Relaxed structures: Fm-3m Cu(111) on F-43m CdSe(110)

10 cells of Cu(111) on 2 of CdSe(110), with [1-21] along [1-10]; the film is strained by −1.2% and −3.1% in the plane and +1.5% along its normal. The learned potential PET-MAD placed the film on the substrate, for up to three pairs of terminations. DFT then relaxed up to 6 Å on each side of the interface, with the rest of the substrate held and the rest of the film rigid, and the same atoms of each slab alone.

The interface (Cd22Cu60Se22), relaxed in r2SCAN+rVV10:
104
Lattice="4.3211 0 0 0 12.2218 0 0 0 48" pbc="T T F"
Se 2.166 1.693 6.861
Se 2.166 7.804 6.861
Cd 0.005 0.479 7.593
Cd 0.005 6.59 7.593
Cd 2.165 3.071 9.086
Cd 2.165 9.182 9.086
Se 0.004 4.598 9.255
Se 0.004 10.708 9.255
Se 2.165 1.574 11.323
Se 2.165 7.685 11.323
Cd 0.005 0.041 11.412
Cd 0.005 6.152 11.412
Cd 2.161 3.056 13.518
Se 0 4.583 13.518
Cd 2.161 9.166 13.518
Se 0 10.694 13.518
Cd 0 0 15.678
Se 2.161 1.528 15.678
Cd 0 6.111 15.678
Se 2.161 7.639 15.678
Cd 2.161 3.056 17.839
Se 0 4.583 17.839
Cd 2.161 9.166 17.839
Se 0 10.694 17.839
Cd 0 0 19.999
Se 2.161 1.528 19.999
Cd 0 6.111 19.999
Se 2.161 7.639 19.999
Cd 2.161 3.056 22.16
Se 0 4.583 22.16
Cd 2.161 9.166 22.16
Se 0 10.694 22.16
Cd 4.295 0.053 24.267
Se 2.135 1.551 24.327
Cd 4.318 6.167 24.265
Se 2.157 7.663 24.328
Se 4.271 4.585 26.385
Se 4.32 10.697 26.389
Cd 2.107 3.079 26.492
Cd 2.163 9.19 26.495
Se 2.216 1.568 28.66
Cd 4.234 5.774 28.68
Se 2.016 7.678 28.66
Cd 4.312 11.888 28.685
Cu 3.127 2.908 30.692
Cu 1.067 9.02 30.699
Cu 0.979 1.677 30.805
Cu 0.97 4.136 30.804
Cu 3.223 7.788 30.81
Cu 3.245 10.247 30.824
Cu 3.187 0.442 30.918
Cu 1.034 6.548 30.916
Cu 3.158 5.307 30.973
Cu 1.074 11.42 30.971
Cu 0.23 2.894 32.849
Cu 2.415 1.679 32.896
Cu 2.401 4.099 32.92
Cu 0.264 7.799 32.885
Cu 2.433 9.015 32.869
Cu 0.29 10.198 32.934
Cu 0.285 0.469 32.952
Cu 0.289 5.353 32.971
Cu 2.443 6.577 32.963
Cu 2.455 11.451 32.972
Cu 1.697 0.457 35.017
Cu 3.844 1.683 35.006
Cu 1.677 2.898 34.986
Cu 3.851 4.115 34.984
Cu 1.7 5.34 35.023
Cu 3.857 6.57 35.018
Cu 1.682 7.795 34.997
Cu 3.843 9.005 34.999
Cu 1.697 10.227 35.007
Cu 3.869 11.451 35.008
Cu 3.118 0.455 37.093
Cu 0.958 1.677 37.093
Cu 3.118 2.899 37.093
Cu 0.958 4.122 37.093
Cu 3.118 5.344 37.093
Cu 0.958 6.566 37.093
Cu 3.118 7.788 37.093
Cu 0.958 9.01 37.093
Cu 3.118 10.233 37.093
Cu 0.958 11.455 37.093
Cu 0.222 0.449 39.149
Cu 2.383 1.671 39.149
Cu 0.222 2.893 39.149
Cu 2.383 4.115 39.149
Cu 0.222 5.337 39.149
Cu 2.383 6.559 39.149
Cu 0.222 7.782 39.149
Cu 2.383 9.004 39.149
Cu 0.222 10.226 39.149
Cu 2.383 11.448 39.149
Cu 1.65 0.449 41.209
Cu 3.81 1.671 41.209
Cu 1.65 2.893 41.209
Cu 3.81 4.115 41.209
Cu 1.65 5.337 41.209
Cu 3.81 6.559 41.209
Cu 1.65 7.782 41.209
Cu 3.81 9.004 41.209
Cu 1.65 10.226 41.209
Cu 3.81 11.448 41.209

The strained slab of Fm-3m Cu(111) alone (Cu60), relaxed in r2SCAN+rVV10:
60
Lattice="4.3211 0 0 0 12.2218 0 0 0 24" pbc="T T F"
Cu 3.163 0.465 6.793
Cu 1.002 1.687 6.793
Cu 3.162 2.909 6.793
Cu 1.002 4.131 6.794
Cu 3.162 5.353 6.794
Cu 1.002 6.576 6.794
Cu 3.162 7.798 6.794
Cu 1.002 9.02 6.794
Cu 3.163 10.242 6.794
Cu 1.002 11.464 6.793
Cu 0.266 0.464 8.863
Cu 2.427 1.686 8.863
Cu 0.266 2.908 8.863
Cu 2.427 4.13 8.863
Cu 0.267 5.352 8.863
Cu 2.427 6.574 8.863
Cu 0.267 7.797 8.863
Cu 2.427 9.019 8.863
Cu 0.266 10.241 8.863
Cu 2.427 11.463 8.862
Cu 1.686 0.463 10.943
Cu 3.847 1.685 10.943
Cu 1.686 2.907 10.943
Cu 3.847 4.129 10.943
Cu 1.687 5.351 10.943
Cu 3.847 6.574 10.943
Cu 1.687 7.796 10.943
Cu 3.847 9.018 10.943
Cu 1.686 10.24 10.943
Cu 3.846 11.462 10.943
Cu 3.109 0.462 13.03
Cu 0.948 1.685 13.03
Cu 3.109 2.907 13.03
Cu 0.948 4.129 13.03
Cu 3.109 5.351 13.03
Cu 0.948 6.573 13.03
Cu 3.109 7.795 13.03
Cu 0.948 9.018 13.03
Cu 3.109 10.24 13.03
Cu 0.948 11.462 13.03
Cu 0.213 0.456 15.087
Cu 2.373 1.678 15.087
Cu 0.213 2.9 15.087
Cu 2.373 4.122 15.087
Cu 0.213 5.345 15.087
Cu 2.373 6.567 15.087
Cu 0.213 7.789 15.087
Cu 2.373 9.011 15.087
Cu 0.213 10.233 15.087
Cu 2.373 11.455 15.087
Cu 1.64 0.456 17.146
Cu 3.801 1.678 17.146
Cu 1.64 2.9 17.146
Cu 3.801 4.122 17.146
Cu 1.64 5.345 17.146
Cu 3.801 6.567 17.146
Cu 1.64 7.789 17.146
Cu 3.801 9.011 17.146
Cu 1.64 10.233 17.146
Cu 3.801 11.456 17.146
